Relaxed surfaces of CdSiGa2As4 (I-42m)

Miller indices refer to the conventional cell with roughly a = 5.8 Å, c = 11.1 Å. A slab's termination, or an adsorbate's site, needn't be the most stable one. Unless it was free, the lattice is the bulk crystal's, which may come from another functional.

A (110) slab (12 As, 3 Cd, 6 Ga and 3 Si atoms), relaxed in r2SCAN+rVV10 with the first 8 atoms held:
24
Lattice="6.9028 0 0 -2.0993 6.5759 0 0 0 24.7109" pbc="T T F"
As 3.542 2.455 11.262
Ga 3.451 0 11.413
Ga -1.05 3.288 11.413
As -0.959 5.743 11.565
Si 0 0 13.449
As -0.029 2.355 13.449
Cd 2.402 3.288 13.449
As 2.551 5.888 13.449
As -1.011 5.781 6.789
As 3.389 2.567 7.319
Ga 3.061 0.123 7.789
Ga 5.617 3.623 7.789
Cd -1.968 6.48 9.202
Si 2.402 3.287 9.344
As 0.16 2.534 9.41
As 2.438 5.653 9.41
As -0.95 5.736 15.319
Ga -1.017 3.287 15.521
Ga 1.363 6.545 15.521
As 3.559 2.443 15.699
Si 2.045 3.548 17.031
Cd 6.576 0.239 17.16
As 0.006 2.768 17.706
As 2.169 5.729 17.706

A (103) slab (32 As, 8 Cd, 16 Ga and 8 Si atoms), relaxed in r2SCAN+rVV10 with the first 22 atoms held:
64
Lattice="10.6754 0 0 3.106 11.0898 0 0 0 26.8693" pbc="T T F"
As 4.249 0.416 11.525
As 5.802 5.961 11.525
Cd 7.374 3.915 11.874
Cd 8.927 9.46 11.874
As 9.78 4.847 12.222
As 11.333 10.392 12.222
Ga 11.159 2.855 12.654
Ga 12.712 8.4 12.654
As 2.812 3.586 12.97
As 4.365 9.131 12.97
Si 4.268 1.795 13.435
Si 5.821 7.34 13.435
As 6.443 2.569 13.899
As 7.996 8.114 13.899
Ga 8.053 0.735 14.215
Ga 9.606 6.279 14.215
As 10.265 1.721 14.648
As 11.818 7.266 14.648
Cd 2.715 5.219 14.996
Cd 4.268 10.764 14.996
As 3.568 0.607 15.344
As 5.121 6.152 15.344
As 5.09 0.21 7.549
As 6.062 5.158 7.84
Si 2.861 0.077 8.073
As 10.46 4.692 8.2
As 11.918 10.446 8.186
Ga 9.661 9.604 8.522
Cd 1.451 2.553 8.593
Ga 8.124 4.021 8.56
As 4.123 3.858 8.897
Cd 2.731 8.551 9.043
As 5.301 9.139 9.036
Ga 6.589 7 9.452
Ga 5.106 1.713 9.564
As 8.945 7.707 9.821
As 7.467 2.188 9.944
Si 10.501 5.92 10.226
Si 8.959 0.426 10.279
As 0.44 1.294 10.746
As 1.989 6.758 10.746
Ga 3.642 4.923 11.054
Ga 5.117 10.534 11.122
Ga 8.113 9.706 15.748
Ga 6.418 4.145 15.802
As 8.758 4.89 16.126
As 10.429 10.455 16.146
Si 10.106 3.011 16.623
Si 11.884 8.612 16.61
As 1.644 3.779 16.94
As 3.442 9.306 17.033
Ga 3.447 2.173 17.289
Ga 5.054 7.438 17.422
As 7.246 8.603 17.843
As 5.437 3.454 17.934
Cd 9.184 6.784 17.856
Cd 6.95 0.99 18.264
Ga 2.232 5.666 18.289
Ga 0.473 0.215 18.37
As 9.468 1.967 18.645
As 11.47 7.589 18.702
Si 7.59 10.72 18.781
As 4.552 5.565 19.026
As 2.645 0.903 19.308

A (211) slab (20 As, 5 Cd, 10 Ga and 5 Si atoms), relaxed in r2SCAN+rVV10 with the first 14 atoms held:
40
Lattice="6.9028 0 0 -0.3024 10.6712 0 0 0 26.5609" pbc="T T F"
As 5.642 3.09 11.132
Si 6.6 9.118 11.581
As 4.348 9.754 11.844
Ga 5.551 5.302 12.208
As 3.24 6.014 12.666
Cd 4.501 1.486 12.836
As 2.07 2.348 13.192
Ga 3.149 8.341 13.463
As 0.838 9.169 13.641
Si 2.099 4.525 14.09
As 6.75 5.161 14.353
Ga 1.05 0.709 14.717
As 5.642 1.421 15.175
Cd 6.6 7.564 15.345
As 5.421 4.555 7.53
Ga 0.551 3.147 7.82
As 4.139 0.936 7.959
Cd 6.689 0.638 8.099
As 3.207 7.853 8.23
Ga 5.106 6.602 8.836
Si 4.419 3.012 9.034
As 2.255 3.815 9.489
Ga 3.307 9.867 9.585
Cd 2.256 6.35 10.156
As 0.919 10.547 10.159
As 6.649 6.928 10.73
Ga 1.054 2.245 10.945
As 4.199 8.509 15.58
Ga 5.621 3.735 16.022
As 3.298 4.569 16.18
Si 4.21 10.561 16.655
As 2.244 0.711 16.941
Ga 3.427 6.835 17.093
Cd 1.625 3.229 17.645
As 1.135 7.46 17.674
Ga 0.481 9.718 17.875
As 6.169 3.917 18.476
Si 6.331 6.211 18.464
As 5.168 9.95 18.81
As 4.569 7.524 19.217

A (110) slab (20 As, 5 Cd, 10 Ga and 5 Si atoms), relaxed in r2SCAN+rVV10 with the first 16 atoms held:
40
Lattice="6.9028 0 0 -2.0993 6.5759 0 0 0 32.8543" pbc="T T F"
Si 0 0 13.449
As -0.029 2.355 13.449
Cd 2.402 3.288 13.449
As 2.551 5.888 13.449
As -0.959 5.743 15.333
Ga 3.451 0 15.485
Ga -1.05 3.288 15.485
As 3.542 2.455 15.637
Cd 0 0 17.521
As 0.15 2.6 17.521
Si 2.402 3.288 17.521
As 2.373 5.643 17.521
As 3.542 2.455 19.405
Ga 3.451 0 19.557
Ga -1.05 3.288 19.557
As -0.959 5.743 19.708
As -1.023 5.79 6.775
As 3.364 2.585 7.298
Ga 3.039 0.143 7.786
Ga 5.592 3.637 7.786
Cd -2.005 6.507 9.165
Si 2.377 3.306 9.322
As 0.134 2.553 9.416
As 2.412 5.672 9.416
As 3.51 2.479 11.238
Ga 3.447 0.023 11.44
Ga 5.83 3.285 11.44
As -0.98 5.758 11.517
Si 6.899 0.003 21.579
As -0.042 2.36 21.601
Cd 2.395 3.293 21.602
As 2.542 5.899 21.601
As -0.963 5.746 23.46
Ga -1.032 3.299 23.67
Ga 1.347 6.555 23.67
As 3.547 2.451 23.851
Si 2.031 3.559 25.181
Cd 6.568 0.245 25.302
As -0.008 2.775 25.853
As 2.158 5.739 25.853
